Relaxed structures: Fm-3m SrO(100) on P41212 TeO2(100)

8 cells of SrO(100) on 3 of TeO2(100), with [011] along [001]; the film is strained by +4.4% and −1.6% in the plane and −0.6% along its normal. The learned potential PET-MAD placed the film on the substrate, for up to three pairs of terminations. DFT then relaxed up to 6 Å on each side of the interface, with the rest of the substrate held and the rest of the film rigid, and the same atoms of each slab alone.

The interface (152 O, 56 Sr and 48 Te atoms), relaxed in r2SCAN+rVV10:
256
Lattice="0 7.6001 0 -14.3277 0 0 0 0 50.4" pbc="T T F"
Te -9.652 7.51 7.154
Te -4.876 7.51 7.154
Te -0.1 7.51 7.154
O -11.146 6.397 7.329
O -6.37 6.397 7.329
O -1.594 6.397 7.329
O -10.268 1.507 7.892
O -5.492 1.507 7.892
O -0.716 1.507 7.892
O -12.676 4.142 8.125
O -7.9 4.142 8.125
O -3.124 4.142 8.125
O -13.444 6.99 8.713
O -8.668 6.99 8.713
O -3.892 6.99 8.713
Te -12.086 5.553 9.11
Te -7.31 5.553 9.11
Te -2.534 5.553 9.11
Te -11.851 2.028 9.363
Te -7.075 2.028 9.363
Te -2.299 2.028 9.363
O -10.704 3.411 9.947
O -5.928 3.411 9.947
O -1.153 3.411 9.947
O -11.209 0.584 10.453
O -6.433 0.584 10.453
O -1.657 0.584 10.453
O -13.604 5.252 10.546
O -8.828 5.252 10.546
O -4.053 5.252 10.546
O -13.086 2.409 11.008
O -8.31 2.409 11.008
O -3.534 2.409 11.008
Te -14.211 3.823 11.613
Te -9.435 3.823 11.613
Te -4.66 3.823 11.613
Te -9.685 0.014 11.774
Te -4.909 0.014 11.774
Te -0.133 0.014 11.774
O -10.81 6.19 12.323
O -6.035 6.19 12.323
O -1.259 6.19 12.323
O -12.596 4.289 12.874
O -7.82 4.289 12.874
O -3.044 4.289 12.874
O -10.208 1.411 12.951
O -5.432 1.411 12.951
O -0.656 1.411 12.951
O -13.172 7.111 13.45
O -8.396 7.111 13.45
O -3.62 7.111 13.45
Te -12.049 5.7 13.997
Te -7.273 5.7 13.997
Te -2.497 5.7 13.997
Te -11.831 1.9 14.215
Te -7.055 1.9 14.215
Te -2.279 1.9 14.215
O -10.707 3.311 14.763
O -5.931 3.311 14.763
O -1.155 3.311 14.763
O -11.283 0.489 15.339
O -6.507 0.489 15.339
O -1.731 0.489 15.339
O -13.671 5.211 15.262
O -8.895 5.211 15.262
O -4.119 5.211 15.262
O -13.095 2.389 15.838
O -8.319 2.389 15.838
O -3.543 2.389 15.838
Te -14.218 3.8 16.385
Te -9.443 3.8 16.385
Te -4.667 3.8 16.385
Te -9.661 0 16.604
Te -4.885 0 16.604
Te -0.109 0 16.604
O -10.784 6.189 17.151
O -6.008 6.189 17.151
O -1.233 6.189 17.151
O -12.596 4.289 17.65
O -7.82 4.289 17.65
O -3.044 4.289 17.65
O -10.208 1.411 17.727
O -5.432 1.411 17.727
O -0.656 1.411 17.727
O -13.172 7.111 18.226
O -8.396 7.111 18.226
O -3.62 7.111 18.226
Te -12.049 5.7 18.773
Te -7.273 5.7 18.773
Te -2.497 5.7 18.773
Te -11.831 1.9 18.991
Te -7.055 1.9 18.991
Te -2.279 1.9 18.991
O -10.707 3.311 19.539
O -5.931 3.311 19.539
O -1.155 3.311 19.539
O -13.671 5.211 20.038
O -8.895 5.211 20.038
O -4.119 5.211 20.038
O -11.283 0.489 20.115
O -6.507 0.489 20.115
O -1.731 0.489 20.115
O -8.334 2.345 20.563
O -13.053 2.412 20.641
O -3.505 2.437 20.717
Te -4.7 3.817 21.148
Te -14.207 3.807 21.194
Te -9.426 3.753 21.161
Te -9.653 7.489 21.208
Te -0.165 7.549 21.434
Te -5.022 0.07 21.64
O -10.908 6.15 21.717
O -6.073 6.102 21.827
O -1.347 6.184 21.95
O -10.118 1.288 22.381
O -7.805 4.117 22.456
O -0.626 1.382 22.578
O -12.723 4.323 22.593
O -3.362 4.399 22.79
O -5.953 1.152 22.878
O -8.596 6.81 22.918
O -13.21 7.061 23.063
O -3.8 7.157 23.232
Te -7.265 5.614 23.474
Te -11.915 5.784 23.493
Te -11.688 1.765 23.632
Te -2.576 5.805 23.769
O -10.463 3.236 23.949
Te -2.001 2.044 24.018
O -0.98 3.647 24.085
Te -7.565 1.354 24.285
O -11.161 0.432 24.8
O -8.263 4.755 25.201
O -7.401 7.376 25.222
Te -5.059 3.795 25.264
O -12.648 2.478 25.431
O -13.027 5.355 25.359
O -3.753 5.357 25.372
O -1.217 1.251 25.474
O -6.368 2.149 25.515
O -3.648 2.597 25.486
Te -9.767 3.819 25.828
O -9.081 2.066 25.876
Te -13.891 3.79 25.914
O -5.515 4.034 27.109
Sr -11.257 1.307 27.293
Sr -7.523 5.981 27.444
O -13.012 3.803 27.743
Sr -7.551 1.688 27.79
Sr -3.878 1.738 27.811
O -9.188 3.955 27.757
Sr -0.56 1.646 27.923
Sr -3.873 5.779 27.883
Sr -11.283 5.73 27.957
O -9.421 7.443 28.024
O -2.114 3.773 28.141
Sr -0.551 5.795 28.089
O -12.998 7.476 28.108
O -5.732 7.591 28.074
O -2.234 7.545 28.199
O -7.571 1.914 30.361
Sr -12.953 3.683 30.449
Sr -9.362 3.753 30.382
O -11.186 5.592 30.402
Sr -9.371 7.559 30.438
O -0.408 1.824 30.489
O -11.157 1.878 30.491
O -4.046 1.898 30.46
Sr -2.224 3.734 30.494
Sr -5.798 3.784 30.535
O -7.557 5.614 30.466
O -4.039 5.625 30.481
O -0.405 5.663 30.502
Sr -5.807 7.538 30.463
Sr -12.932 7.592 30.523
Sr -2.256 7.573 30.586
Sr -11.167 1.852 33.027
Sr -7.585 1.852 33.027
Sr -4.003 1.852 33.027
Sr -0.421 1.852 33.027
O -12.958 3.752 33.027
O -9.376 3.752 33.027
O -5.794 3.752 33.027
O -2.212 3.752 33.027
Sr -11.167 5.652 33.027
Sr -7.585 5.652 33.027
Sr -4.003 5.652 33.027
Sr -0.421 5.652 33.027
O -12.958 7.552 33.027
O -9.376 7.552 33.027
O -5.794 7.552 33.027
O -2.212 7.552 33.027
O -11.167 1.852 35.587
O -7.585 1.852 35.587
O -4.003 1.852 35.587
O -0.421 1.852 35.587
Sr -12.958 3.752 35.587
Sr -9.376 3.752 35.587
Sr -5.794 3.752 35.587
Sr -2.212 3.752 35.587
O -11.167 5.652 35.587
O -7.585 5.652 35.587
O -4.003 5.652 35.587
O -0.421 5.652 35.587
Sr -12.958 7.552 35.587
Sr -9.376 7.552 35.587
Sr -5.794 7.552 35.587
Sr -2.212 7.552 35.587
Sr -11.167 1.852 38.146
Sr -7.585 1.852 38.146
Sr -4.003 1.852 38.146
Sr -0.421 1.852 38.146
O -12.958 3.752 38.146
O -9.376 3.752 38.146
O -5.794 3.752 38.146
O -2.212 3.752 38.146
Sr -11.167 5.652 38.146
Sr -7.585 5.652 38.146
Sr -4.003 5.652 38.146
Sr -0.421 5.652 38.146
O -12.958 7.552 38.146
O -9.376 7.552 38.146
O -5.794 7.552 38.146
O -2.212 7.552 38.146
O -11.17 1.852 40.708
O -7.588 1.852 40.708
O -4.006 1.852 40.708
O -0.424 1.852 40.708
Sr -12.957 3.754 40.706
Sr -9.375 3.754 40.706
Sr -5.793 3.754 40.706
Sr -2.211 3.754 40.706
O -11.17 5.652 40.708
O -7.588 5.652 40.708
O -4.006 5.652 40.708
O -0.424 5.652 40.708
Sr -12.957 7.554 40.706
Sr -9.375 7.554 40.706
Sr -5.793 7.554 40.706
Sr -2.211 7.554 40.706
Sr -11.169 1.852 43.23
Sr -7.587 1.852 43.23
Sr -4.005 1.852 43.23
Sr -0.423 1.852 43.23
O -12.961 3.746 43.167
O -9.379 3.746 43.167
O -5.797 3.746 43.167
O -2.215 3.746 43.167
Sr -11.169 5.652 43.23
Sr -7.587 5.652 43.23
Sr -4.005 5.652 43.23
Sr -0.423 5.652 43.23
O -12.961 7.546 43.167
O -9.379 7.546 43.167
O -5.797 7.546 43.167
O -2.215 7.546 43.167

The strained slab of Fm-3m SrO(100) alone (56 O and 56 Sr atoms), relaxed in r2SCAN+rVV10:
112
Lattice="0 7.6001 0 -14.3277 0 0 0 0 28.8" pbc="T T F"
Sr -11.154 1.865 6.768
Sr -7.572 1.865 6.768
Sr -3.99 1.865 6.768
Sr -0.408 1.865 6.768
O -12.945 3.762 6.823
O -9.363 3.762 6.823
O -5.781 3.762 6.823
O -2.199 3.762 6.823
Sr -11.154 5.665 6.768
Sr -7.572 5.665 6.768
Sr -3.99 5.665 6.768
Sr -0.408 5.665 6.768
O -12.945 7.562 6.823
O -9.363 7.562 6.823
O -5.781 7.562 6.823
O -2.199 7.562 6.823
O -11.154 1.864 9.265
O -7.572 1.864 9.265
O -3.99 1.864 9.265
O -0.408 1.864 9.265
Sr -12.945 3.765 9.291
Sr -9.363 3.765 9.291
Sr -5.781 3.765 9.291
Sr -2.199 3.765 9.291
O -11.154 5.664 9.265
O -7.572 5.664 9.265
O -3.99 5.664 9.265
O -0.408 5.664 9.265
Sr -12.945 7.565 9.291
Sr -9.363 7.565 9.291
Sr -5.781 7.565 9.291
Sr -2.199 7.565 9.291
Sr -11.153 1.865 11.841
Sr -7.571 1.865 11.841
Sr -3.989 1.865 11.841
Sr -0.407 1.865 11.841
O -12.944 3.765 11.841
O -9.362 3.765 11.841
O -5.78 3.765 11.841
O -2.198 3.765 11.841
Sr -11.153 5.665 11.841
Sr -7.571 5.665 11.841
Sr -3.989 5.665 11.841
Sr -0.407 5.665 11.841
O -12.944 7.565 11.841
O -9.362 7.565 11.841
O -5.78 7.565 11.841
O -2.198 7.565 11.841
O -11.153 1.865 14.4
O -7.571 1.865 14.4
O -3.989 1.865 14.4
O -0.407 1.865 14.4
Sr -12.944 3.765 14.4
Sr -9.362 3.765 14.4
Sr -5.78 3.765 14.4
Sr -2.198 3.765 14.4
O -11.153 5.665 14.4
O -7.571 5.665 14.4
O -3.989 5.665 14.4
O -0.407 5.665 14.4
Sr -12.944 7.565 14.4
Sr -9.362 7.565 14.4
Sr -5.78 7.565 14.4
Sr -2.198 7.565 14.4
Sr -11.153 1.865 16.959
Sr -7.571 1.865 16.959
Sr -3.989 1.865 16.959
Sr -0.407 1.865 16.959
O -12.944 3.765 16.959
O -9.362 3.765 16.959
O -5.78 3.765 16.959
O -2.198 3.765 16.959
Sr -11.153 5.665 16.959
Sr -7.571 5.665 16.959
Sr -3.989 5.665 16.959
Sr -0.407 5.665 16.959
O -12.944 7.565 16.959
O -9.362 7.565 16.959
O -5.78 7.565 16.959
O -2.198 7.565 16.959
O -11.156 1.864 19.522
O -7.574 1.864 19.522
O -3.992 1.864 19.522
O -0.41 1.864 19.522
Sr -12.942 3.767 19.519
Sr -9.36 3.767 19.519
Sr -5.778 3.767 19.519
Sr -2.196 3.767 19.519
O -11.156 5.664 19.522
O -7.574 5.664 19.522
O -3.992 5.664 19.522
O -0.41 5.664 19.522
Sr -12.942 7.567 19.519
Sr -9.36 7.567 19.519
Sr -5.778 7.567 19.519
Sr -2.196 7.567 19.519
Sr -11.154 1.865 22.044
Sr -7.572 1.865 22.044
Sr -3.99 1.865 22.044
Sr -0.408 1.865 22.044
O -12.946 3.758 21.98
O -9.365 3.758 21.98
O -5.783 3.758 21.98
O -2.201 3.758 21.98
Sr -11.154 5.665 22.044
Sr -7.572 5.665 22.044
Sr -3.99 5.665 22.044
Sr -0.408 5.665 22.044
O -12.946 7.558 21.98
O -9.365 7.558 21.98
O -5.783 7.558 21.98
O -2.201 7.558 21.98
